Relaxed structures from a DFT study of the intrinsic stacking fault on (111) in a random diamond-cubic Si0.75Ge0.25 alloy

They can include metastable forms and reference structures, such as a clean host or a free molecule. Learned potentials proposed many of the starting structures, and made any amorphous part.

The alloy (36 Ge and 108 Si atoms), relaxed in r2SCAN:
144
Lattice="11.6598 -6.7318 0 0 13.4636 0 0 -2.2439 19.0801" pbc="T T T"
Si 9.732 -5.627 0.414
Si 3.877 -2.24 0.364
Si 7.749 -2.224 0.374
Si 1.949 1.121 0.396
Si 5.814 1.084 0.365
Si 9.714 1.114 0.388
Si 0.031 4.501 0.398
Si 3.857 4.468 0.395
Ge 7.795 4.503 0.398
Si 1.924 7.872 0.401
Ge 5.853 7.877 0.419
Ge 0.012 11.226 0.385
Si 9.734 1.112 2.742
Si 9.716 -5.618 2.781
Ge 3.863 -2.255 2.767
Ge 7.77 -2.258 2.769
Si 11.658 -2.26 2.756
Si 1.926 1.127 2.762
Ge 5.794 1.112 2.756
Si 3.91 4.476 2.751
Si 7.786 4.53 2.798
Si 11.65 4.527 2.788
Si 5.831 7.838 2.815
Si 1.978 7.863 2.758
Si 9.744 -1.111 3.511
Si 3.846 2.258 3.533
Si 7.771 -4.529 3.571
Si 11.654 -4.492 3.552
Si 1.914 -1.099 3.575
Si 5.816 -1.136 3.564
Ge 7.794 2.26 3.571
Ge 1.955 5.603 3.57
Si 5.828 5.598 3.571
Si 9.719 5.627 3.585
Si 3.895 8.946 3.589
Ge 0.02 8.988 3.561
Si 7.742 -4.523 5.924
Ge 5.792 -1.158 5.948
Si 1.922 -1.136 5.937
Ge 9.758 -1.092 5.899
Si 0.033 2.223 5.922
Ge 3.877 2.253 5.927
Si 5.823 5.609 5.939
Si 9.72 5.646 5.948
Si 7.757 2.28 5.965
Si 1.964 5.609 5.978
Si 0.036 8.976 5.957
Si 3.878 8.953 5.958
Si 5.822 -3.421 6.746
Ge 9.713 -3.398 6.689
Si 0.009 0 6.728
Si 3.838 -0.011 6.711
Si 1.922 3.378 6.748
Si 5.834 3.39 6.74
Si 7.759 6.722 6.723
Si 0.049 6.757 6.72
Si 1.956 10.096 6.739
Ge 7.767 0.03 6.762
Ge 9.734 3.38 6.755
Si 3.897 6.723 6.751
Si 5.851 -3.4 9.109
Ge 9.686 -3.356 9.12
Si 0.03 -0.022 9.091
Ge 3.887 0.028 9.098
Si 1.974 3.35 9.107
Si 5.83 3.377 9.101
Si 3.895 6.729 9.119
Si 7.732 6.704 9.085
Ge 0.005 6.78 9.111
Si 1.928 10.084 9.105
Si 7.77 0.013 9.155
Si 9.712 3.381 9.156
Ge 9.705 -5.667 9.888
Ge 3.892 -2.273 9.918
Si 7.734 -2.224 9.931
Si 1.923 1.131 9.918
Si 9.692 1.146 9.931
Si 5.846 1.156 9.89
Ge 0.035 4.485 9.929
Si 3.896 4.487 9.907
Si 7.756 4.49 9.871
Si 5.833 7.839 9.919
Si 1.979 7.871 9.915
Si 0.01 11.217 9.905
Ge 9.717 -5.62 12.344
Si 3.916 -2.233 12.331
Si 7.769 -2.239 12.313
Si 1.942 1.115 12.299
Ge 5.821 1.13 12.308
Si 9.707 1.099 12.3
Si 0.012 4.458 12.329
Si 3.866 4.489 12.298
Ge 7.726 4.514 12.282
Si 1.975 7.843 12.291
Si 5.817 7.867 12.308
Si 0.025 11.243 12.283
Si 5.836 -3.359 13.108
Si 9.719 -3.337 13.076
Si 0.037 -0.015 13.118
Si 3.861 -0.011 13.109
Si 7.789 -0.007 13.112
Si 1.943 3.347 13.085
Si 5.787 3.388 13.123
Ge 9.734 3.364 13.09
Ge 0.017 6.721 13.122
Si 3.888 6.726 13.094
Si 7.731 6.753 13.122
Ge 1.96 10.093 13.127
Si 5.793 -3.351 15.484
Ge 9.737 -3.339 15.484
Si 0.058 -0.035 15.493
Si 3.885 -0.007 15.494
Si 7.769 0.04 15.489
Ge 1.951 3.354 15.502
Si 5.823 3.378 15.5
Ge 9.727 3.37 15.549
Si 0.002 6.741 15.544
Si 3.854 6.72 15.478
Si 7.755 6.703 15.486
Si 1.947 10.087 15.547
Si 5.818 1.135 16.25
Ge 9.736 -5.656 16.269
Si 3.876 -2.24 16.297
Ge 7.733 -2.214 16.311
Si 1.96 1.091 16.319
Si 9.713 1.096 16.317
Si 0.018 4.518 16.333
Si 3.904 4.502 16.273
Si 7.747 4.496 16.307
Si 1.943 7.848 16.308
Ge 5.811 7.855 16.297
Si 0.037 11.227 16.327
Ge 9.721 -5.607 18.708
Si 3.874 -2.252 18.663
Si 7.767 -2.239 18.706
Si 1.939 1.108 18.686
Ge 5.803 1.101 18.65
Si 9.724 1.088 18.67
Si 0 4.493 18.696
Ge 3.863 4.48 18.666
Si 7.804 4.514 18.665
Si 1.97 7.839 18.668
Si 5.821 7.891 18.692
Si 0.013 11.252 18.682

The alloy (36 Ge and 108 Si atoms), relaxed in r2SCAN:
144
Lattice="11.6598 -6.7318 0 0 13.4636 0 1.9433 1.122 19.0804" pbc="T T T"
Si 7.749 -2.225 0.375
Si 11.69 -2.232 0.403
Si 1.949 1.12 0.395
Si 5.814 1.081 0.363
Si 9.713 1.111 0.388
Si 3.855 4.465 0.396
Ge 7.795 4.504 0.398
Ge 11.671 4.494 0.385
Si 9.731 7.836 0.414
Si 1.922 7.871 0.401
Ge 5.852 7.876 0.417
Si 3.877 11.222 0.361
Si 9.733 1.11 2.741
Ge 7.769 -2.259 2.769
Si 11.658 -2.262 2.76
Si 1.926 1.128 2.762
Ge 5.793 1.11 2.754
Si 3.908 4.474 2.752
Si 7.786 4.53 2.797
Si 11.65 4.527 2.788
Si 5.83 7.838 2.813
Si 9.716 7.845 2.782
Si 1.977 7.863 2.758
Ge 3.862 11.208 2.766
Si 9.744 -1.111 3.51
Si 3.847 2.258 3.536
Si 11.654 -4.493 3.555
Si 5.816 -1.135 3.565
Ge 7.794 2.26 3.568
Ge 11.68 2.257 3.561
Ge 1.955 5.606 3.571
Si 5.828 5.599 3.567
Si 9.72 5.628 3.585
Si 3.896 8.947 3.587
Si 7.772 8.935 3.572
Si 1.914 12.366 3.575
Si 11.693 -4.51 5.925
Ge 5.794 -1.155 5.95
Ge 9.759 -1.089 5.896
Ge 3.878 2.256 5.932
Si 5.823 5.61 5.933
Si 9.722 5.647 5.948
Si 7.744 8.941 5.926
Si 1.923 12.33 5.938
Si 11.696 2.244 5.957
Si 7.757 2.28 5.961
Si 1.963 5.613 5.977
Si 3.879 8.955 5.956
Ge 9.714 -3.394 6.688
Si 3.839 -0.011 6.716
Si 11.707 0.025 6.723
Si 1.92 3.382 6.747
Si 5.837 3.393 6.74
Si 3.898 6.723 6.748
Si 7.758 6.719 6.72
Si 11.669 6.73 6.735
Si 5.824 10.043 6.744
Si 1.955 10.096 6.735
Ge 7.771 0.03 6.763
Ge 9.732 3.379 6.751
Ge 9.686 -3.35 9.118
Ge 3.887 0.026 9.103
Ge 11.661 0.045 9.115
Si 1.972 3.354 9.106
Si 5.837 3.38 9.102
Si 9.708 3.38 9.15
Si 3.896 6.727 9.115
Si 7.73 6.699 9.082
Si 11.687 6.708 9.101
Si 1.925 10.082 9.1
Si 5.853 10.062 9.107
Si 7.774 0.013 9.158
Si 7.734 -2.224 9.935
Ge 11.693 -2.25 9.947
Si 1.924 1.138 9.913
Si 5.85 1.157 9.883
Si 9.692 1.152 9.942
Si 3.898 4.484 9.902
Si 7.762 4.49 9.886
Si 11.664 4.475 9.906
Si 5.834 7.837 9.914
Ge 9.696 7.803 9.875
Si 1.978 7.869 9.905
Ge 3.89 11.184 9.914
Si 7.763 -2.233 12.319
Ge 5.857 1.147 12.294
Si 9.732 1.12 12.32
Si 1.94 1.154 12.287
Si 3.88 4.487 12.289
Ge 7.766 4.5 12.307
Si 11.655 4.461 12.285
Si 1.955 7.82 12.279
Si 5.816 7.855 12.302
Ge 9.676 7.874 12.322
Si 3.907 11.191 12.325
Si 11.668 -2.243 12.358
Si 9.708 -3.327 13.108
Ge 3.867 -0.013 13.123
Si 7.802 -0.001 13.111
Si 11.679 0.004 13.066
Si 1.955 3.37 13.111
Si 5.799 3.391 13.124
Si 9.737 3.356 13.108
Si 3.882 6.72 13.068
Ge 11.674 6.717 13.103
Si 7.731 6.755 13.135
Ge 1.947 10.068 13.126
Si 5.836 10.089 13.109
Si 9.705 -3.389 15.478
Si 3.888 -0.009 15.544
Si 7.738 0.018 15.483
Ge 11.687 0.027 15.478
Si 1.999 3.334 15.489
Si 5.826 3.365 15.501
Si 9.713 3.408 15.486
Ge 3.89 6.722 15.491
Si 7.765 6.743 15.509
Si 1.942 10.099 15.547
Si 5.8 10.084 15.488
Ge 11.674 6.729 15.558
Ge 11.681 -2.287 16.273
Ge 7.759 -2.241 16.295
Si 1.981 1.133 16.328
Si 5.818 1.128 16.291
Ge 9.68 1.152 16.305
Si 3.9 4.461 16.318
Si 7.763 4.5 16.255
Si 11.657 4.457 16.323
Si 1.962 7.88 16.337
Si 5.844 7.865 16.276
Si 9.693 7.865 16.304
Si 3.884 11.213 16.305
Si 7.766 -2.207 18.691
Ge 11.664 -2.241 18.711
Si 5.817 1.113 18.66
Si 9.712 1.126 18.702
Si 1.956 1.156 18.682
Si 3.88 4.474 18.685
Ge 7.747 4.465 18.654
Si 11.667 4.452 18.674
Ge 5.804 7.843 18.668
Si 1.944 7.856 18.699
Si 9.748 7.882 18.662
Si 3.912 11.205 18.666

The alloy (36 Ge and 108 Si atoms), relaxed in r2SCAN:
144
Lattice="11.6598 -6.7318 0 0 13.4636 0 -1.9433 1.122 19.0808" pbc="T T T"
Si 7.748 -2.224 0.376
Si 1.949 1.12 0.393
Si 5.817 1.083 0.365
Si 9.713 1.112 0.385
Si 0.032 4.498 0.399
Si 3.856 4.466 0.398
Ge 7.798 4.503 0.402
Si 9.732 7.834 0.415
Si 1.927 7.868 0.399
Ge 5.852 7.878 0.423
Ge 0.011 11.226 0.381
Si 3.88 11.221 0.361
Si 9.732 1.111 2.739
Ge 7.769 -2.258 2.77
Si 1.926 1.127 2.759
Ge 5.796 1.112 2.756
Si -0.001 4.469 2.757
Si 3.909 4.475 2.753
Si 7.787 4.53 2.802
Si 5.83 7.839 2.817
Si 9.717 7.845 2.783
Si 1.979 7.861 2.755
Ge 3.865 11.206 2.765
Si -0.011 11.26 2.785
Si 9.744 -1.11 3.508
Si 3.846 2.258 3.533
Si 1.914 -1.099 3.571
Si 5.815 -1.134 3.565
Si -0.006 2.239 3.554
Ge 7.794 2.261 3.574
Ge 1.953 5.604 3.569
Si 5.827 5.599 3.571
Si 9.72 5.629 3.588
Si 3.894 8.946 3.589
Si 7.771 8.936 3.573
Ge 0.02 8.988 3.555
Ge 5.791 -1.154 5.948
Ge 9.757 -1.088 5.895
Si 0.033 2.222 5.924
Ge 3.875 2.254 5.929
Si 5.821 5.611 5.94
Si 7.741 8.943 5.927
Si 1.922 12.328 5.934
Si 7.755 2.281 5.967
Si 1.962 5.61 5.974
Si 9.72 5.648 5.951
Si 0.037 8.976 5.951
Si 3.877 8.954 5.958
Ge 9.714 -3.393 6.683
Si 0.011 -0.002 6.733
Si 3.836 -0.012 6.714
Si 1.921 3.381 6.749
Si 5.832 3.392 6.741
Si 3.893 6.723 6.75
Si 7.758 6.721 6.726
Si 0.05 6.757 6.717
Si 5.821 10.046 6.745
Si 1.954 10.096 6.736
Ge 7.767 0.029 6.764
Ge 9.736 3.379 6.75
Ge 9.689 -3.35 9.111
Ge 3.884 0.026 9.102
Si 1.974 3.354 9.109
Si 5.829 3.378 9.102
Si 9.715 3.379 9.149
Si 3.89 6.729 9.117
Si 7.732 6.701 9.089
Ge 0.008 6.778 9.109
Si 1.925 10.082 9.102
Si 5.849 10.066 9.109
Si 0.034 13.44 9.098
Si 7.772 0.01 9.159
Si 7.737 -2.23 9.933
Si 1.925 1.138 9.922
Si 9.697 1.147 9.927
Si 5.845 1.155 9.886
Ge 0.035 4.485 9.938
Si 3.895 4.489 9.913
Si 7.761 4.482 9.868
Si 5.827 7.839 9.906
Ge 9.707 7.804 9.872
Si 1.977 7.873 9.919
Si 0.009 11.211 9.91
Ge 3.886 11.188 9.925
Ge 9.726 -5.579 12.316
Si 7.766 -2.249 12.317
Si 1.967 1.145 12.301
Ge 5.825 1.123 12.302
Si 9.733 1.079 12.295
Si 0.018 4.491 12.345
Si 3.87 4.501 12.305
Ge 7.743 4.472 12.279
Si 1.948 7.854 12.302
Si 5.779 7.881 12.286
Si 0.042 11.196 12.291
Si 3.88 11.215 12.344
Si 9.728 -3.321 13.114
Ge 0.041 -0.02 13.14
Si 3.861 -0.01 13.102
Si 7.799 -0.012 13.075
Ge 9.747 3.335 13.127
Si 1.948 3.368 13.117
Si 5.786 3.382 13.118
Si 0.016 6.727 13.077
Si 3.876 6.739 13.1
Ge 7.726 6.761 13.115
Si 1.952 10.08 13.107
Si 5.821 10.101 13.102
Si 9.766 -3.389 15.49
Si 3.843 0.016 15.478
Ge 7.799 0.021 15.482
Si 1.95 3.359 15.501
Si 5.815 3.409 15.492
Si 9.719 3.371 15.547
Ge 0.007 6.728 15.497
Si 3.887 6.741 15.489
Si 1.91 10.084 15.486
Si 5.822 10.064 15.476
Ge 7.773 6.735 15.565
Si 0.011 13.451 15.556
Si 9.752 -5.598 16.316
Ge 7.79 -2.288 16.281
Si 1.934 1.127 16.305
Ge 5.789 1.149 16.298
Si 9.734 1.151 16.336
Si 0.017 4.461 16.311
Si 3.875 4.505 16.263
Si 7.766 4.458 16.315
Si 1.966 7.864 16.269
Si 5.799 7.864 16.318
Si -0.001 11.211 16.314
Ge 3.874 11.219 16.287
Si 9.729 -5.575 18.674
Si 3.881 -2.208 18.686
Ge 7.776 -2.242 18.717
Si 1.933 1.115 18.669
Si 5.825 1.125 18.697
Si 9.717 1.124 18.699
Si -0.004 4.474 18.68
Ge 3.86 4.469 18.66
Si 7.78 4.452 18.668
Ge 1.924 7.842 18.663
Si 5.857 7.882 18.673
Si 0.027 11.203 18.671

The alloy (36 Ge and 108 Si atoms), relaxed in r2SCAN:
144
Lattice="11.6598 -6.7318 0 0 13.4636 0 1.9433 1.122 19.081" pbc="T T T"
Si 7.748 -2.223 0.384
Si 11.693 -2.226 0.404
Si 1.944 1.12 0.39
Si 5.81 1.075 0.368
Si 9.717 1.114 0.394
Si 3.853 4.466 0.414
Ge 7.798 4.502 0.4
Ge 11.677 4.498 0.403
Si 9.734 7.838 0.421
Si 1.925 7.872 0.401
Ge 5.854 7.871 0.418
Si 3.874 11.221 0.368
Si 9.736 1.112 2.746
Ge 7.768 -2.258 2.778
Si 11.658 -2.258 2.762
Si 1.923 1.127 2.759
Ge 5.792 1.106 2.759
Si 3.906 4.475 2.766
Si 7.787 4.528 2.801
Si 11.652 4.529 2.802
Si 5.83 7.834 2.815
Si 9.718 7.846 2.787
Si 1.977 7.863 2.759
Ge 3.861 11.208 2.771
Si 9.744 -1.109 3.516
Si 3.843 2.254 3.537
Si 11.654 -4.49 3.557
Si 5.813 -1.137 3.573
Ge 7.793 2.258 3.572
Ge 11.681 2.256 3.567
Ge 1.952 5.607 3.58
Si 5.828 5.596 3.576
Si 9.719 5.629 3.591
Si 3.895 8.944 3.588
Si 7.77 8.932 3.575
Si 1.915 12.368 3.582
Si 11.692 -4.507 5.926
Ge 9.759 -1.087 5.903
Ge 3.873 2.251 5.933
Si 5.824 5.608 5.942
Si 7.742 8.939 5.929
Si 1.923 12.33 5.943
Ge 5.79 -1.157 5.957
Si 11.697 2.243 5.963
Si 7.756 2.278 5.966
Si 1.961 5.614 5.986
Si 9.721 5.648 5.955
Si 3.878 8.952 5.956
Ge 9.714 -3.392 6.69
Si 3.837 -0.012 6.726
Si 11.707 0.027 6.736
Si 5.834 3.388 6.74
Si 7.759 6.72 6.731
Si 11.671 6.734 6.736
Si 5.822 10.04 6.746
Si 1.958 10.097 6.737
Ge 7.768 0.029 6.771
Si 1.921 3.381 6.751
Ge 9.734 3.38 6.755
Si 3.899 6.723 6.754
Ge 9.687 -3.347 9.12
Ge 3.883 0.025 9.114
Ge 11.665 0.049 9.131
Si 1.974 3.355 9.111
Si 5.832 3.374 9.101
Si 3.899 6.728 9.121
Si 7.733 6.7 9.096
Si 11.692 6.715 9.102
Si 1.93 10.084 9.102
Si 5.85 10.058 9.108
Si 7.77 0.011 9.166
Si 9.713 3.381 9.154
Si 7.728 -2.231 9.931
Ge 11.695 -2.25 9.942
Si 1.924 1.142 9.925
Si 5.844 1.153 9.892
Si 9.688 1.154 9.939
Si 3.899 4.485 9.902
Si 7.758 4.482 9.876
Si 11.671 4.482 9.899
Si 5.833 7.836 9.921
Ge 9.704 7.809 9.876
Si 1.985 7.874 9.912
Ge 3.892 11.183 9.921
Si 7.756 -2.252 12.294
Si 11.672 -2.228 12.333
Ge 5.806 1.116 12.289
Si 9.695 1.11 12.293
Si 1.942 1.164 12.287
Si 3.877 4.493 12.272
Ge 7.73 4.467 12.273
Si 11.689 4.483 12.255
Si 1.987 7.849 12.27
Si 5.828 7.85 12.293
Ge 9.72 7.894 12.306
Si 3.914 11.189 12.317
Si 9.703 -1.129 13.034
Si 1.96 5.626 13.05
Si 11.688 -4.459 13.106
Si 5.825 -1.149 13.097
Si 7.774 2.216 13.106
Ge 11.678 2.231 13.083
Si 3.86 2.277 13.097
Si 5.788 5.62 13.089
Ge 9.741 5.591 13.08
Si 3.896 8.963 13.097
Si 7.741 8.987 13.099
Ge 1.962 12.356 13.101
Ge 9.701 -1.119 15.44
Si 11.67 -4.534 15.476
Si 5.784 -1.106 15.473
Si 3.873 2.25 15.484
Si 7.733 2.257 15.477
Si 11.707 2.27 15.504
Ge 1.999 5.638 15.466
Si 5.818 5.605 15.469
Ge 9.726 5.592 15.529
Si 7.759 8.941 15.478
Si 3.898 8.985 15.481
Si 1.953 12.346 15.526
Si 5.82 7.836 16.248
Ge 7.719 -2.262 16.292
Ge 11.679 -2.276 16.269
Si 1.95 1.121 16.293
Si 5.806 1.123 16.268
Ge 9.721 1.172 16.298
Si 3.923 4.472 16.301
Si 7.733 4.48 16.256
Si 11.702 4.481 16.313
Si 1.969 7.89 16.307
Si 9.717 7.874 16.286
Si 3.884 11.218 16.282
Si 7.764 -2.209 18.7
Ge 11.664 -2.237 18.72
Si 5.81 1.11 18.656
Si 9.716 1.127 18.71
Si 1.95 1.152 18.673
Si 3.883 4.477 18.686
Ge 7.738 4.462 18.668
Si 11.681 4.457 18.681
Ge 5.804 7.836 18.663
Si 1.947 7.862 18.693
Si 9.756 7.883 18.663
Si 3.911 11.207 18.663

The alloy (36 Ge and 108 Si atoms), relaxed in r2SCAN:
144
Lattice="11.6598 -6.7318 0 0 13.4636 0 -1.9433 1.122 19.0799" pbc="T T T"
Si 3.882 -2.242 0.374
Si 7.747 -2.223 0.391
Si 1.943 1.122 0.394
Si 5.817 1.076 0.368
Si 9.711 1.114 0.385
Si 0.029 4.506 0.401
Si 3.858 4.465 0.405
Ge 7.797 4.5 0.415
Si 9.73 7.837 0.42
Si 1.924 7.87 0.409
Ge 5.859 7.871 0.419
Ge 0.008 11.23 0.388
Si 9.733 1.112 2.74
Ge 7.768 -2.256 2.784
Si 1.923 1.127 2.761
Ge 5.796 1.106 2.76
Si -0.003 4.473 2.76
Si 3.91 4.474 2.76
Si 7.788 4.528 2.812
Si 5.834 7.835 2.815
Si 9.717 7.846 2.787
Si 1.978 7.86 2.763
Ge 3.866 11.208 2.776
Si -0.011 11.261 2.792
Si 9.745 -1.107 3.515
Si 3.847 2.254 3.535
Si 1.915 -1.098 3.577
Si 5.815 -1.135 3.579
Si -0.006 2.242 3.555
Ge 7.795 2.257 3.576
Ge 1.954 5.603 3.577
Si 5.829 5.597 3.578
Si 9.721 5.63 3.593
Si 3.898 8.943 3.59
Si 7.772 8.933 3.577
Ge 0.021 8.988 3.562
Ge 9.759 -1.086 5.902
Si 0.033 2.225 5.925
Ge 3.876 2.251 5.932
Si 5.824 5.609 5.945
Si 7.743 8.939 5.93
Si 1.923 12.329 5.941
Ge 5.79 -1.156 5.963
Si 7.757 2.277 5.969
Si 1.962 5.612 5.983
Si 9.722 5.647 5.955
Si 0.036 8.976 5.958
Si 3.88 8.952 5.959
Ge 9.712 -3.393 6.686
Si 0.01 0.002 6.734
Si 3.835 -0.011 6.729
Si 5.833 3.389 6.742
Si 7.759 6.72 6.732
Si 0.048 6.76 6.731
Si 1.956 10.096 6.736
Ge 7.767 0.029 6.773
Si 1.921 3.381 6.75
Ge 9.733 3.38 6.755
Si 3.896 6.723 6.755
Si 5.823 10.041 6.751
Ge 9.684 -3.349 9.114
Ge 3.88 0.027 9.121
Si 1.973 3.357 9.109
Si 5.83 3.375 9.103
Si 3.895 6.728 9.122
Si 7.734 6.7 9.097
Ge 0.003 6.781 9.126
Si 1.927 10.082 9.102
Si 5.85 10.059 9.114
Si 0.029 13.445 9.099
Si 7.768 0.01 9.167
Si 9.709 3.38 9.154
Si 7.733 -2.23 9.934
Si 1.918 1.144 9.924
Si 5.846 1.155 9.896
Si 9.688 1.151 9.935
Ge 0.031 4.482 9.933
Si 3.899 4.487 9.907
Si 7.758 4.482 9.878
Si 5.833 7.834 9.918
Ge 9.706 7.809 9.878
Si 1.982 7.873 9.916
Si 0.008 11.213 9.897
Ge 3.89 11.181 9.922
Ge 9.723 -5.567 12.31
Si 7.766 -2.251 12.298
Ge 5.814 1.12 12.295
Si 9.698 1.108 12.287
Si 1.934 1.168 12.285
Si 0.007 4.504 12.32
Si 3.878 4.494 12.279
Ge 7.734 4.467 12.276
Si 1.983 7.846 12.275
Si 5.829 7.845 12.288
Si 0.023 11.215 12.252
Si 3.913 11.186 12.319
Si 1.948 5.618 13.045
Si 5.831 -1.151 13.084
Ge 1.956 -1.105 13.087
Si 9.714 -1.124 13.051
Si 7.788 2.218 13.111
Si 0.025 2.284 13.118
Si 3.856 2.272 13.089
Si 5.794 5.621 13.099
Ge 9.74 5.594 13.087
Ge 0.011 8.965 13.083
Si 3.9 8.956 13.095
Si 7.74 8.984 13.093
Si 1.916 -1.1 15.503
Si 5.818 -1.123 15.45
Ge 9.745 -1.098 15.469
Si -0.005 2.25 15.497
Si 3.852 2.255 15.468
Si 7.806 2.259 15.485
Ge 1.951 5.61 15.461
Si 5.828 5.6 15.483
Ge 9.723 5.605 15.538
Si 3.895 8.943 15.476
Si 7.758 8.937 15.467
Si 0.017 8.992 15.506
Si 9.711 -5.575 16.29
Ge 7.749 -2.265 16.265
Si 1.927 1.131 16.287
Ge 5.829 1.129 16.273
Si 9.738 1.163 16.306
Si 0.012 4.468 16.304
Si 3.905 4.476 16.254
Si 7.748 4.475 16.291
Si 5.83 7.834 16.281
Si 1.947 7.87 16.258
Si 0.03 11.209 16.312
Ge 3.876 11.216 16.281
Si 9.72 -5.572 18.669
Si 3.884 -2.21 18.694
Ge 7.771 -2.238 18.718
Si 1.926 1.113 18.669
Si 5.827 1.12 18.694
Si 9.717 1.132 18.692
Si -0.006 4.479 18.687
Ge 3.863 4.462 18.665
Si 7.777 4.456 18.665
Ge 1.921 7.842 18.668
Si 5.869 7.871 18.661
Si 0.029 11.206 18.683

The alloy (36 Ge and 108 Si atoms), relaxed in r2SCAN:
144
Lattice="11.6598 -6.7318 0 0 13.4636 0 0 -2.2439 19.0803" pbc="T T T"
Si 9.731 -5.626 0.408
Si 3.879 -2.243 0.371
Si 7.746 -2.224 0.393
Si 1.948 1.122 0.396
Si 5.813 1.078 0.367
Si 9.714 1.116 0.378
Si 0.031 4.506 0.412
Si 3.858 4.464 0.41
Ge 7.795 4.498 0.411
Si 1.925 7.871 0.394
Ge 5.855 7.871 0.421
Ge 0.012 11.225 0.407
Si 9.734 1.114 2.735
Si 9.716 -5.616 2.779
Ge 3.864 -2.256 2.774
Ge 7.767 -2.258 2.785
Si 11.658 -2.259 2.767
Si 1.925 1.129 2.763
Ge 5.793 1.109 2.759
Si 3.91 4.475 2.764
Si 7.786 4.527 2.808
Si 11.65 4.527 2.805
Si 5.832 7.835 2.817
Si 1.978 7.863 2.753
Si 9.744 -1.105 3.514
Si 3.846 2.257 3.539
Si 7.771 -4.531 3.577
Si 11.653 -4.491 3.556
Si 1.916 -1.095 3.58
Si 5.814 -1.134 3.575
Ge 7.795 2.258 3.574
Ge 1.954 5.608 3.577
Si 5.829 5.599 3.579
Si 9.718 5.632 3.591
Si 3.895 8.944 3.588
Ge 0.021 8.986 3.563
Si 7.743 -4.525 5.931
Si 1.923 -1.133 5.943
Ge 9.759 -1.085 5.901
Si 0.032 2.224 5.926
Ge 3.875 2.252 5.934
Si 5.825 5.61 5.947
Ge 5.79 -1.155 5.959
Si 7.756 2.278 5.967
Si 1.962 5.615 5.983
Si 9.72 5.649 5.955
Si 0.037 8.974 5.958
Si 3.88 8.952 5.957
Si 5.823 -3.424 6.748
Ge 9.713 -3.392 6.688
Si 0.01 0 6.736
Si 3.836 -0.011 6.727
Si 1.921 3.381 6.75
Si 5.833 3.387 6.742
Si 7.76 6.72 6.737
Si 0.048 6.759 6.733
Si 1.957 10.094 6.735
Ge 7.768 0.029 6.77
Ge 9.734 3.378 6.753
Si 3.897 6.723 6.756
Si 5.851 -3.406 9.112
Ge 9.685 -3.349 9.117
Si 0.03 -0.02 9.101
Ge 3.883 0.025 9.117
Si 1.973 3.355 9.109
Si 5.829 3.372 9.102
Si 3.895 6.727 9.124
Si 7.734 6.7 9.102
Ge 0.003 6.78 9.127
Si 1.93 10.08 9.099
Si 7.77 0.011 9.164
Si 9.712 3.378 9.153
Ge 9.707 -5.653 9.884
Ge 3.891 -2.281 9.918
Si 7.731 -2.227 9.931
Si 1.92 1.141 9.922
Si 5.847 1.152 9.894
Si 9.689 1.151 9.94
Ge 0.032 4.483 9.935
Si 3.898 4.486 9.906
Si 7.757 4.478 9.872
Si 5.83 7.835 9.923
Si 1.981 7.872 9.916
Si 0.012 11.21 9.896
Ge 9.726 -5.564 12.317
Si 3.911 -2.274 12.313
Si 7.761 -2.246 12.295
Ge 5.813 1.115 12.294
Si 9.698 1.107 12.295
Si 1.939 1.166 12.282
Si 0.01 4.507 12.322
Si 3.877 4.494 12.278
Ge 7.731 4.462 12.267
Si 1.98 7.848 12.276
Si 5.824 7.849 12.295
Si 0.029 11.212 12.251
Si 7.737 -4.47 13.086
Si 5.825 -1.153 13.095
Ge 1.959 -1.105 13.094
Si 9.711 -1.129 13.052
Si 7.783 2.216 13.114
Si 0.037 2.287 13.114
Si 3.859 2.271 13.087
Si 1.951 5.623 13.051
Si 5.795 5.618 13.092
Ge 9.74 5.586 13.065
Ge 0.012 8.965 13.094
Si 3.891 8.965 13.095
Si 7.752 -4.484 15.453
Si 1.939 -1.109 15.516
Si 5.785 -1.11 15.47
Ge 9.743 -1.105 15.469
Si 3.88 2.236 15.468
Si 7.772 2.233 15.493
Si 0.048 2.262 15.49
Ge 1.964 5.62 15.469
Si 5.828 5.573 15.472
Ge 9.725 5.561 15.506
Si 0.009 8.987 15.522
Si 3.855 8.998 15.475
Si 5.819 1.121 16.235
Ge 9.725 -5.581 16.261
Si 3.869 -2.236 16.278
Ge 7.736 -2.243 16.294
Si 1.958 1.124 16.302
Si 9.724 1.156 16.294
Si 0.024 4.474 16.306
Si 3.911 4.459 16.254
Si 7.748 4.46 16.29
Ge 5.809 7.842 16.283
Si 1.944 7.88 16.294
Si 0.038 11.209 16.316
Ge 9.718 -5.594 18.717
Si 3.871 -2.256 18.663
Si 7.767 -2.245 18.706
Si 1.938 1.115 18.689
Ge 5.801 1.097 18.654
Si 9.728 1.098 18.667
Si 0.002 4.491 18.69
Ge 3.866 4.469 18.664
Si 7.805 4.504 18.665
Si 1.968 7.846 18.67
Si 5.825 7.888 18.696
Si 0.013 11.245 18.687
